Relaxed structures from a DFT study of interstitial H near the interface of monoclinic HfO2(001) on amorphous SiO2

They can include metastable forms and reference structures, such as a clean host or a free molecule. Learned potentials proposed many of the starting structures, and made any amorphous part.

A periodic cell (HHf50O178Si39, charge +2, net moment 1 μB), relaxed in r2SCAN:
268
Lattice="11.4649 0 0 0.1224 11.5557 0 0 0 26.6217" pbc="T T T"
O 2.916 8.694 0.04
O 10.47 1.845 0.069
O 0.616 4.105 0.064
O 7.954 8.852 0.128
O 3.507 11.367 0.165
O 1.272 6.749 0.263
O 7.37 0.376 0.508
O 0.589 9.296 0.477
O 2.774 2.34 0.641
O 9.639 5.204 0.588
Hf 5.661 11.261 0.579
O 5.546 6.786 0.81
H 2.696 4.491 0.908
Hf 3.599 6.903 0.866
Hf 10.004 8.998 0.981
Hf 7.691 4.514 1.089
Hf 0.723 2.176 1.226
Hf 9.078 0.779 1.341
Hf 4.63 2.985 1.505
O 3.41 4.83 1.481
Hf 0.135 5.579 1.621
Hf 2.384 10.108 1.562
O 8.27 2.771 1.718
Hf 6.851 7.95 1.685
O 1.172 0.293 1.805
O 5.792 9.657 1.809
O 10.646 7.343 2.015
O 5.398 1.338 2.282
O 7.753 6.074 2.418
O 10.071 10.682 2.384
O 3.272 8.318 2.525
O 0.917 3.731 2.563
O 6.178 4.011 2.625
O 10.751 1.723 2.718
O 8.597 8.623 2.714
O 3.807 10.908 2.834
O 1.661 6.217 2.879
O 8.081 0.574 3.21
O 3.565 2.871 3.261
O 10.363 5.114 3.267
O 1.211 9.711 3.258
O 5.914 7.575 3.475
Hf 7.128 2.312 3.649
Hf 9.493 6.949 3.739
Hf 0.294 11.544 3.671
Hf 2.507 4.599 3.824
Hf 4.816 9.322 3.759
Hf 3.922 0.992 4.09
Hf 1.741 7.925 4.14
Hf 8.637 10.302 4.086
Hf 10.823 3.326 4.169
Hf 6.287 5.663 4.153
O 1.898 0.778 4.415
O 4.278 5.406 4.362
O 6.624 10.037 4.409
O 8.814 3.03 4.46
O 11.214 7.534 4.579
O 5.845 1.331 4.978
O 10.519 10.536 5.034
O 1.274 3.611 5.139
O 8.2 5.917 5.091
O 3.628 8.24 5.137
O 11.119 1.454 5.331
O 6.561 3.787 5.296
O 2.048 6.042 5.439
O 8.931 8.382 5.361
O 4.364 10.722 5.355
O 3.562 2.008 5.916
O 1.345 8.95 5.92
O 8.254 11.302 5.885
O 10.464 4.348 5.967
O 5.931 6.562 6.008
Hf 1.55 1.71 6.332
Hf 8.444 4.051 6.348
Hf 6.266 10.944 6.306
Hf 3.91 6.349 6.39
Hf 10.823 8.607 6.366
Hf 9.873 0.403 6.728
Hf 5.297 2.74 6.71
Hf 0.732 5.048 6.846
Hf 7.678 7.333 6.791
Hf 3.085 9.636 6.769
O 2.114 11.423 7.04
O 8.932 2.223 7.102
O 4.331 4.515 7.094
O 6.692 9.111 7.073
O 11.3 6.848 7.247
O 6.186 1.031 7.627
O 10.861 10.26 7.645
O 1.628 3.325 7.728
O 8.554 5.634 7.75
O 3.989 7.932 7.751
O 4.763 10.5 7.935
O 0.072 1.268 7.951
O 6.979 3.618 7.955
O 9.323 8.179 8.027
O 2.431 5.895 8.053
O 8.793 0.066 8.507
O 4.276 2.429 8.528
O 1.995 9.283 8.515
O 11.136 4.698 8.637
O 6.645 7.023 8.656
Hf 7.889 1.868 8.906
Hf 1.071 11.098 8.905
Hf 3.31 4.197 8.998
Hf 5.65 8.799 8.96
Hf 10.207 6.513 9.101
Hf 4.68 0.59 9.297
Hf 0.145 2.877 9.404
Hf 7.079 5.2 9.447
Hf 9.365 9.816 9.382
Hf 2.478 7.537 9.488
O 2.686 0.258 9.662
O 7.374 9.525 9.721
O 9.614 2.433 9.849
O 5.076 4.887 9.851
O 0.514 7.078 9.94
O 6.577 0.837 10.242
O 11.252 10.117 10.213
O 2.02 3.172 10.315
O 8.955 5.362 10.382
O 4.425 7.731 10.384
O 7.311 3.289 10.52
O 5.122 10.23 10.519
O 0.444 0.984 10.558
O 2.823 5.6 10.659
O 9.674 7.916 10.727
O 4.304 1.616 11.069
O 2.106 8.819 11.122
O 8.965 10.942 11.141
O 11.242 3.845 11.269
O 6.707 6.104 11.505
Hf 2.3 1.212 11.556
Hf 9.2 3.615 11.597
Hf 7.047 10.46 11.617
Hf 4.698 5.906 11.658
Hf 0.105 8.23 11.74
Hf 6.116 2.189 11.805
Hf 3.856 9.458 11.92
Hf 10.751 11.52 11.866
Hf 1.546 4.583 12.069
O 3.019 11.134 12.337
Hf 8.386 7.025 12.418
O 7.498 8.754 12.372
O 5.001 3.857 12.499
O 1.457 6.87 12.613
O 11.005 9.815 12.728
O 9.636 1.65 12.785
O 7.209 0.663 12.875
O 2.543 2.887 12.87
O 7.605 3.063 13.039
O 4.019 7.679 12.992
O 9.329 4.936 13.085
O 5.45 10.513 13.099
O 0.715 0.667 13.155
O 10.463 7.06 13.179
O 3.275 5.378 13.305
O 4.79 1.602 13.614
Si 3.999 3.109 13.58
Si 2.721 6.881 13.623
Si 8.252 1.698 13.651
O 0.447 4.763 13.667
Si 10.561 5.571 13.953
Si 5.053 0.055 14.268
O 1.636 9.86 14.287
O 8.047 6.932 14.382
Si 0.878 11.329 14.501
O 3.896 3.515 15.096
O 2.339 7.439 15.092
O 3.948 11.063 15.117
O 10.827 11.065 15.06
O 8.232 1.676 15.269
O 6.174 0.252 15.399
O 10.371 5.376 15.546
O 9.009 9.13 15.46
Si 1.644 8.835 15.563
O 1.563 0.458 15.747
Si 8.251 7.713 15.771
O 0.092 8.671 15.959
Si 10.373 9.797 15.984
Si 6.923 1.398 16.247
O 6.044 2.763 16.411
O 6.816 7.994 16.432
Si 2.938 11.165 16.362
Si 4.655 3.608 16.514
O 2.465 9.639 16.721
O 4.845 5.188 16.787
O 9.07 6.956 16.981
Si 10.27 5.875 17.082
O 0.209 6.546 17.533
O 10.188 10.323 17.481
O 3.473 0.36 17.623
O 3.626 3.004 17.591
O 7.23 0.821 17.723
O 4.626 7.746 17.677
Si 6.117 8.395 17.814
Si 4.27 6.18 17.941
O 6.276 9.986 17.973
O 2.69 6.009 18.12
O 10.021 4.722 18.239
Si 3.157 1.73 18.45
Si 1.253 6.355 18.747
O 1.577 1.748 18.751
Si 7.058 11.154 18.778
Si 10.083 10.592 19.056
O 6.736 7.747 19.184
O 5.053 5.711 19.282
O 10.812 0.358 19.404
O 8.499 10.732 19.403
O 1.348 7.7 19.622
Si 10.762 4.38 19.675
O 0.724 5.146 19.682
O 4.037 1.777 19.796
Si 0.42 1.47 19.853
O 10.755 9.37 19.89
O 11.024 2.823 19.978
O 6.056 11.526 19.991
Si 6.239 6.485 20.052
O 7.485 5.516 20.337
Si 0.726 8.899 20.476
O 1.815 10.109 20.467
Si 4.832 0.812 20.813
O 9.892 4.883 20.955
O 1.183 0.991 21.229
Si 8.408 4.968 21.537
O 5.592 6.877 21.508
Si 2.188 11.219 21.599
O 3.795 11.5 21.577
O 5.725 1.678 21.856
O 7.826 3.506 22.007
O 5.329 4.238 22.004
O 0.524 8.45 22.035
Si 6.33 3.038 22.435
Si 5.089 5.746 22.536
O 8.339 6.022 22.806
O 3.57 5.883 23.015
O 1.69 10.577 23.038
Si 0.745 9.283 23.394
O 5.966 5.854 23.916
Si 7.42 6.501 24.048
O 10.786 9.722 24.023
O 6.391 2.832 24.075
O 10.256 0.653 24.324
O 7.284 8.083 24.279
O 3.142 1.344 24.41
O 11.368 2.956 24.41
O 1.693 4.839 24.353
Si 3.224 5.269 24.471
O 8.308 10.423 24.498
O 1.349 8.329 24.572
O 4.081 3.915 24.832
O 10.65 5.41 24.795
Si 9.848 10.751 24.805
Si 0.371 4.356 25.067
Si 11.187 1.591 25.209
Si 5.389 3.108 25.276
Si 7.344 9.367 25.264
O 8.074 5.88 25.448
O 3.528 6.295 25.64
O 5.952 10.078 25.641
O 1.195 1.13 25.828
Si 9.66 6.121 25.834
Si 2.951 1.202 26.029
O 4.835 1.757 26.119
O 10.1 7.63 26.053
Si 1.403 8.211 26.168
O 9.947 10.772 26.441
O 6.072 3.824 26.605

A periodic cell (HHf50O178Si39, charge +2, net moment 1 μB), relaxed in r2SCAN:
268
Lattice="11.4649 0 0 0.1224 11.5557 0 0 0 26.6217" pbc="T T T"
O 10.481 1.898 0.059
O 2.904 8.615 0.058
O 7.971 8.872 0.138
O 1.185 6.713 0.239
O 3.494 11.363 0.159
O 7.361 0.393 0.504
O 9.722 5.127 0.539
O 0.585 9.279 0.471
O 2.749 2.366 0.59
Hf 5.645 11.292 0.637
O 5.539 6.835 0.715
Hf 3.599 6.775 0.92
Hf 9.996 9.009 0.984
Hf 7.68 4.499 1.068
Hf 0.733 2.082 1.232
Hf 9.064 0.782 1.339
Hf 4.522 3.113 1.524
Hf 2.403 10.05 1.551
O 8.284 2.769 1.696
O 3.533 4.895 1.738
Hf 0.106 5.623 1.654
Hf 6.841 7.94 1.659
O 1.185 0.254 1.806
O 5.824 9.669 1.832
O 10.621 7.355 2.029
O 5.371 1.398 2.276
O 7.775 6.08 2.355
O 10.067 10.674 2.38
O 0.863 3.74 2.452
O 3.282 8.288 2.534
O 6.211 4.024 2.625
O 10.759 1.685 2.719
O 8.58 8.626 2.721
O 3.828 10.888 2.809
O 1.614 6.249 2.883
O 8.063 0.563 3.19
O 1.217 9.69 3.245
O 3.498 2.831 3.27
O 10.345 5.129 3.282
O 5.891 7.536 3.439
Hf 7.102 2.306 3.63
Hf 0.295 11.515 3.683
Hf 2.545 4.625 3.753
Hf 9.471 6.963 3.754
Hf 4.819 9.301 3.758
Hf 3.932 0.975 4.072
Hf 10.819 3.322 4.142
Hf 8.626 10.3 4.082
Hf 6.279 5.65 4.156
Hf 1.74 7.923 4.159
O 1.902 0.741 4.41
O 8.808 3.015 4.443
O 4.287 5.362 4.442
O 6.625 10.004 4.425
O 11.201 7.543 4.581
O 5.845 1.314 4.969
O 10.512 10.521 5.032
O 1.27 3.607 5.072
O 8.185 5.907 5.075
O 3.63 8.234 5.147
O 11.12 1.442 5.322
O 6.558 3.77 5.294
O 4.364 10.711 5.348
O 2.048 6.046 5.428
O 8.921 8.375 5.37
O 3.566 1.999 5.903
O 1.339 8.959 5.924
O 8.25 11.303 5.878
O 10.463 4.332 5.951
O 5.93 6.572 6.007
Hf 1.553 1.71 6.309
Hf 8.444 4.035 6.335
Hf 6.263 10.937 6.307
Hf 3.905 6.335 6.399
Hf 10.818 8.602 6.372
Hf 9.872 0.399 6.724
Hf 5.29 2.732 6.709
Hf 0.733 5.039 6.814
Hf 7.67 7.327 6.795
Hf 3.085 9.635 6.772
O 2.118 11.427 7.041
O 8.934 2.217 7.099
O 4.349 4.513 7.119
O 6.697 9.112 7.087
O 11.299 6.837 7.236
O 6.184 1.028 7.625
O 10.859 10.26 7.643
O 1.631 3.326 7.699
O 8.551 5.627 7.735
O 3.987 7.931 7.759
O 0.072 1.268 7.944
O 4.762 10.497 7.935
O 6.982 3.609 7.953
O 2.428 5.89 8.047
O 9.328 8.173 8.032
O 8.788 0.06 8.504
O 4.266 2.419 8.525
O 1.991 9.282 8.514
O 11.138 4.691 8.62
O 6.644 7.017 8.659
Hf 7.888 1.862 8.904
Hf 1.07 11.1 8.901
Hf 3.31 4.195 8.996
Hf 5.649 8.796 8.963
Hf 10.213 6.503 9.093
Hf 4.678 0.586 9.297
Hf 0.143 2.876 9.391
Hf 7.08 5.191 9.44
Hf 9.363 9.812 9.383
Hf 2.479 7.535 9.484
O 2.686 0.249 9.666
O 7.374 9.517 9.73
O 9.615 2.429 9.846
O 5.077 4.879 9.856
O 0.514 7.075 9.934
O 6.575 0.834 10.241
O 11.25 10.115 10.211
O 2.016 3.168 10.304
O 8.955 5.353 10.37
O 4.426 7.726 10.387
O 7.312 3.284 10.518
O 5.122 10.227 10.52
O 0.443 0.982 10.555
O 2.823 5.597 10.654
O 9.674 7.908 10.731
O 4.303 1.615 11.07
O 2.106 8.817 11.119
O 8.964 10.941 11.141
O 11.242 3.848 11.26
O 6.711 6.103 11.506
Hf 2.299 1.211 11.554
Hf 9.201 3.614 11.592
Hf 7.047 10.458 11.619
Hf 4.701 5.905 11.655
Hf 0.103 8.228 11.738
Hf 6.115 2.188 11.804
Hf 3.852 9.459 11.921
Hf 10.752 11.519 11.863
Hf 1.544 4.583 12.063
O 3.018 11.136 12.342
Hf 8.387 7.026 12.42
O 7.501 8.755 12.382
O 5.004 3.858 12.498
O 1.456 6.867 12.607
O 11.008 9.814 12.727
O 9.637 1.65 12.784
O 7.208 0.664 12.876
O 2.544 2.89 12.867
O 7.606 3.064 13.037
O 4.016 7.684 12.995
O 9.331 4.937 13.081
O 5.449 10.516 13.099
O 0.715 0.668 13.155
O 10.465 7.061 13.186
O 3.276 5.379 13.299
O 4.788 1.606 13.619
Si 8.253 1.7 13.649
Si 3.999 3.114 13.579
Si 2.72 6.88 13.619
O 0.448 4.762 13.664
Si 10.562 5.57 13.954
Si 5.053 0.058 14.268
O 1.636 9.858 14.288
O 8.051 6.93 14.388
Si 0.879 11.329 14.5
O 3.904 3.533 15.094
O 2.333 7.435 15.09
O 3.951 11.062 15.121
O 10.829 11.066 15.063
O 8.232 1.68 15.268
O 6.176 0.254 15.4
O 10.373 5.371 15.549
O 9.015 9.132 15.461
Si 1.644 8.833 15.563
O 1.566 0.456 15.748
Si 8.259 7.715 15.772
O 0.094 8.675 15.97
Si 10.375 9.802 15.988
Si 6.924 1.401 16.246
O 6.043 2.763 16.414
O 6.826 8.004 16.435
Si 2.94 11.162 16.363
Si 4.655 3.61 16.516
O 2.47 9.634 16.721
O 4.854 5.184 16.814
O 9.081 6.96 16.983
Si 10.277 5.875 17.084
O 0.224 6.536 17.531
O 10.184 10.33 17.485
O 3.467 0.356 17.629
O 3.617 3 17.583
O 7.233 0.827 17.724
O 4.639 7.749 17.687
Si 6.127 8.406 17.816
Si 4.284 6.185 17.962
O 6.271 9.997 17.98
O 2.705 6.014 18.146
O 10.025 4.732 18.253
Si 3.151 1.73 18.448
O 1.572 1.749 18.755
Si 1.26 6.359 18.754
Si 7.057 11.165 18.782
Si 10.079 10.6 19.059
O 6.761 7.763 19.183
O 5.072 5.733 19.309
O 10.806 0.366 19.41
O 8.496 10.74 19.409
O 1.34 7.706 19.626
Si 10.768 4.387 19.687
O 0.731 5.151 19.693
O 4.031 1.786 19.795
Si 0.418 1.473 19.86
O 10.751 9.379 19.896
O 11.027 2.83 19.991
O 6.058 11.544 19.997
Si 6.269 6.507 20.06
O 7.514 5.536 20.343
Si 0.722 8.905 20.482
O 1.814 10.112 20.476
Si 4.828 0.826 20.815
O 9.911 4.891 20.98
O 1.179 0.993 21.238
O 5.647 6.909 21.524
Si 8.42 4.98 21.55
Si 2.188 11.222 21.608
O 3.794 11.509 21.581
O 5.712 1.705 21.858
O 7.836 3.515 22.006
O 5.351 4.271 22.016
O 0.516 8.453 22.04
Si 6.338 3.054 22.44
Si 5.13 5.782 22.547
O 8.342 6.024 22.83
O 3.612 5.958 23.019
O 1.688 10.573 23.044
Si 0.743 9.28 23.403
O 5.975 5.864 23.947
O 10.786 9.724 24.036
O 6.413 2.841 24.079
O 1.697 4.79 24.123
Si 7.431 6.506 24.08
O 10.232 0.655 24.325
O 11.313 2.933 24.334
O 7.288 8.084 24.319
O 3.063 1.322 24.371
Si 3.224 5.232 24.405
O 8.299 10.427 24.505
O 1.343 8.312 24.572
O 4.071 3.865 24.728
O 10.646 5.431 24.717
Si 0.356 4.365 24.815
Si 9.838 10.751 24.809
Si 11.176 1.589 25.197
Si 5.376 3.092 25.259
Si 7.331 9.387 25.289
O 8.091 5.856 25.47
O 3.399 6.117 25.7
O 5.949 10.1 25.683
O 1.179 1.133 25.813
Si 9.684 6.103 25.827
Si 2.987 1.202 26.001
O 4.795 1.741 26.067
O 10.093 7.612 26.058
Si 1.395 8.178 26.171
O 9.951 10.791 26.445
O 0.784 4.119 26.481
O 6.029 3.832 26.592
H 1.745 4.271 26.562

A periodic cell (HHf50O178Si39, charge +1), relaxed in r2SCAN:
268
Lattice="11.4649 0 0 0.1224 11.5557 0 0 0 26.6217" pbc="T T T"
O 0.549 4.086 0.025
O 10.495 1.817 0.116
O 1.073 6.732 0.079
O 2.85 8.563 0.114
O 7.926 8.829 0.117
O 3.428 11.3 0.078
O 6.161 4.163 0.303
O 2.789 2.288 0.505
O 9.663 5.297 0.514
O 0.579 9.338 0.534
O 7.451 0.223 0.645
O 5.436 7.038 0.679
Hf 5.678 11.392 0.717
Hf 9.97 9.019 0.987
Hf 3.6 6.843 1.135
Hf 0.786 2.225 1.218
Hf 7.774 4.477 1.237
Hf 9.123 0.775 1.414
Hf 4.746 3.182 1.399
Hf 0.103 5.563 1.594
Hf 2.412 10.111 1.561
Hf 6.83 7.97 1.678
O 1.203 0.31 1.774
O 8.318 2.675 1.805
O 3.669 4.92 1.771
O 5.869 9.708 1.906
O 10.643 7.353 1.997
O 5.477 1.44 2.373
O 7.748 6.157 2.447
O 10.136 10.676 2.405
O 0.916 3.779 2.529
O 3.323 8.353 2.58
O 10.83 1.739 2.742
O 8.604 8.657 2.72
O 6.309 4.006 2.822
O 1.717 6.293 2.755
O 3.878 10.959 2.77
O 3.543 2.854 3.225
O 10.329 5.109 3.22
O 8.151 0.552 3.295
O 1.272 9.735 3.277
O 5.851 7.543 3.458
Hf 0.22 0.003 3.67
Hf 7.155 2.287 3.704
Hf 2.622 4.615 3.703
Hf 9.496 6.97 3.72
Hf 4.863 9.357 3.773
Hf 3.981 1.056 4.042
Hf 8.68 10.297 4.114
Hf 10.866 3.34 4.168
Hf 6.324 5.667 4.186
Hf 1.767 7.931 4.156
O 1.947 0.781 4.407
O 8.865 3.034 4.507
O 4.324 5.375 4.481
O 6.67 10.004 4.47
O 11.234 7.545 4.562
O 5.876 1.312 5.04
O 10.562 10.548 5.049
O 1.319 3.633 5.093
O 8.229 5.927 5.108
O 3.654 8.252 5.16
O 11.16 1.468 5.339
O 6.611 3.78 5.39
O 2.064 6.078 5.395
O 8.961 8.383 5.37
O 4.387 10.73 5.352
O 3.603 2.046 5.904
O 1.366 8.963 5.926
O 8.289 11.293 5.93
O 10.505 4.38 5.957
O 5.96 6.594 6.044
Hf 1.601 1.732 6.3
Hf 6.288 10.957 6.319
Hf 8.488 4.05 6.364
Hf 3.931 6.351 6.387
Hf 10.852 8.614 6.361
Hf 9.912 0.414 6.727
Hf 5.326 2.747 6.733
Hf 0.778 5.059 6.799
Hf 7.704 7.342 6.802
Hf 3.116 9.65 6.759
O 2.146 11.441 7.04
O 8.978 2.233 7.135
O 4.378 4.533 7.143
O 6.723 9.119 7.105
O 11.323 6.851 7.235
O 10.887 10.268 7.647
O 6.216 1.041 7.663
O 1.659 3.345 7.709
O 8.581 5.646 7.768
O 4.011 7.947 7.769
O 4.786 10.512 7.937
O 0.106 1.283 7.952
O 7.022 3.618 8.002
O 2.449 5.912 8.036
O 9.356 8.187 8.033
O 8.832 0.076 8.524
O 4.282 2.427 8.544
O 2.013 9.294 8.509
O 11.16 4.702 8.622
O 6.672 7.027 8.684
Hf 7.917 1.869 8.921
Hf 1.093 11.108 8.891
Hf 3.327 4.206 8.988
Hf 5.671 8.801 8.958
Hf 10.234 6.51 9.083
Hf 4.705 0.593 9.3
Hf 0.164 2.889 9.385
Hf 9.383 9.823 9.372
Hf 7.104 5.201 9.453
Hf 2.499 7.55 9.47
O 2.71 0.248 9.672
O 7.394 9.532 9.729
O 9.642 2.433 9.875
O 5.098 4.884 9.868
O 0.533 7.095 9.924
O 11.266 10.124 10.208
O 6.595 0.836 10.259
O 2.03 3.172 10.305
O 8.973 5.373 10.403
O 4.438 7.729 10.398
O 0.464 0.988 10.549
O 7.338 3.288 10.546
O 5.138 10.228 10.52
O 2.834 5.6 10.641
O 9.692 7.919 10.726
O 4.32 1.612 11.08
O 2.117 8.837 11.111
O 8.971 10.953 11.14
O 11.257 3.861 11.266
Hf 2.314 1.206 11.544
O 6.719 6.106 11.523
Hf 9.219 3.618 11.609
Hf 4.711 5.912 11.647
Hf 7.061 10.458 11.615
Hf 0.117 8.249 11.719
Hf 6.133 2.19 11.81
Hf 10.754 11.535 11.842
Hf 3.861 9.462 11.914
Hf 1.557 4.589 12.047
Hf 8.413 7.026 12.393
O 7.523 8.754 12.373
O 3.028 11.138 12.358
O 5.008 3.849 12.497
O 1.466 6.873 12.574
O 11 9.831 12.713
O 9.642 1.656 12.802
O 7.215 0.663 12.887
O 2.54 2.885 12.855
O 4.011 7.705 13.012
O 0.703 0.66 13.146
O 7.61 3.068 13.062
O 9.354 4.936 13.1
O 5.461 10.502 13.094
O 10.485 7.071 13.174
O 3.286 5.389 13.282
O 4.775 1.586 13.619
Si 3.998 3.094 13.557
Si 2.714 6.883 13.603
Si 8.254 1.7 13.661
O 0.476 4.779 13.667
Si 10.589 5.586 13.95
Si 5.031 0.036 14.257
O 1.596 9.827 14.267
O 8.071 6.935 14.365
Si 0.837 11.298 14.471
O 10.786 11.048 15.045
O 3.888 3.523 15.065
O 2.285 7.404 15.076
O 3.929 11.009 15.094
O 8.208 1.668 15.283
O 6.141 0.239 15.399
O 10.405 5.405 15.549
Si 1.586 8.799 15.538
O 8.93 9.149 15.53
O 1.532 0.42 15.716
Si 8.215 7.692 15.768
O 11.493 8.649 15.926
Si 10.329 9.796 15.988
Si 6.892 1.382 16.244
Si 2.898 11.114 16.319
O 6.001 2.738 16.43
O 6.754 7.861 16.415
Si 4.611 3.585 16.496
O 2.412 9.598 16.697
O 4.793 5.16 16.793
O 9.036 6.946 16.981
Si 10.252 5.891 17.081
O 3.533 2.973 17.52
O 10.22 10.345 17.488
O 3.42 0.317 17.579
O 0.154 6.605 17.576
O 7.203 0.785 17.713
O 4.559 7.715 17.657
Si 6.068 8.324 17.786
Si 4.193 6.152 17.93
O 6.306 9.911 17.87
O 2.613 5.981 18.101
O 10.004 4.727 18.226
Si 3.073 1.694 18.373
O 1.494 1.711 18.683
Si 7.026 11.083 18.722
Si 1.21 6.387 18.77
Si 10.059 10.593 19.061
O 6.634 7.707 19.196
O 4.942 5.681 19.285
O 8.462 10.681 19.378
O 10.73 0.385 19.451
O 1.379 7.739 19.624
O 3.964 1.739 19.705
Si 10.707 4.409 19.684
O 0.651 5.212 19.73
Si 0.373 1.488 19.835
O 10.762 9.385 19.893
O 5.94 11.386 19.881
O 11.009 2.858 19.971
Si 6.122 6.447 20.067
O 7.36 5.46 20.333
O 1.819 10.164 20.448
Si 0.746 8.938 20.474
Si 4.813 0.793 20.69
O 9.792 4.884 20.939
O 1.177 1.044 21.197
O 5.834 1.724 21.518
O 5.461 6.828 21.517
O 3.671 0.015 21.578
Si 8.322 5.025 21.554
Si 2.184 11.279 21.58
O 5.208 4.192 22.04
O 0.568 8.496 22.033
O 7.749 3.605 22.155
Si 6.257 2.998 22.382
Si 5.043 5.705 22.598
O 8.279 6.197 22.703
O 1.676 10.657 23.019
O 3.549 5.838 23.172
Si 0.73 9.363 23.383
O 6.096 2.453 23.915
O 5.99 5.834 23.904
O 10.742 9.782 23.938
Si 7.389 6.606 24.007
O 10.112 0.669 24.331
O 1.678 4.536 24.286
O 7.091 8.165 24.27
O 11.136 2.963 24.417
Si 3.18 5.027 24.513
O 8.248 10.411 24.51
O 3.553 1.414 24.592
O 1.347 8.465 24.59
O 10.725 5.514 24.738
Si 9.783 10.738 24.799
Si 4.85 2.382 24.911
O 4.182 3.858 24.948
Si 0.287 4.316 25.035
Si 11.066 1.583 25.207
O 8.152 6.029 25.323
Si 7.247 9.41 25.307
O 1.124 1.084 25.651
O 5.915 10.187 25.744
O 3.153 6.022 25.808
Si 9.7 6.226 25.767
Si 2.757 1.082 25.969
H 2.143 6.173 26.03
O 10.136 7.743 25.995
Si 1.328 8.272 26.183
O 5.24 1.807 26.39
O 9.963 10.745 26.419
